Relaxed structures from a DFT study of gaseous InH3; name: indium trihydride

They can include metastable forms and fragments. An ion may have rearranged or come apart. Learned potentials proposed many of the starting structures.

The neutral form of InH3 (3 H and 1 In atoms, singlet), relaxed in ωB97X-D3(BJ):
4
pbc="F F F"
In 0 0.001 -0.001
H -1.16 -0.649 -1.091
H 1.625 -0.56 -0.04
H -0.466 1.208 1.132

The cation of InH3 (3 H and 1 In atoms, charge +1, doublet), relaxed in ωB97X-D3(BJ):
4
pbc="F F F"
In -0.565 -0.107 0.014
H -0.617 -0.44 -1.611
H 1.837 0.347 -0.047
H -0.655 0.2 1.643

The anion of InH3 (3 H and 1 In atoms, charge -1, doublet), relaxed in ωB97X-D3(BJ):
4
pbc="F F F"
In -0.096 -0.294 0.269
H -1.11 -0.525 -1.18
H 1.635 -0.46 -0.128
H -0.428 1.28 1.039
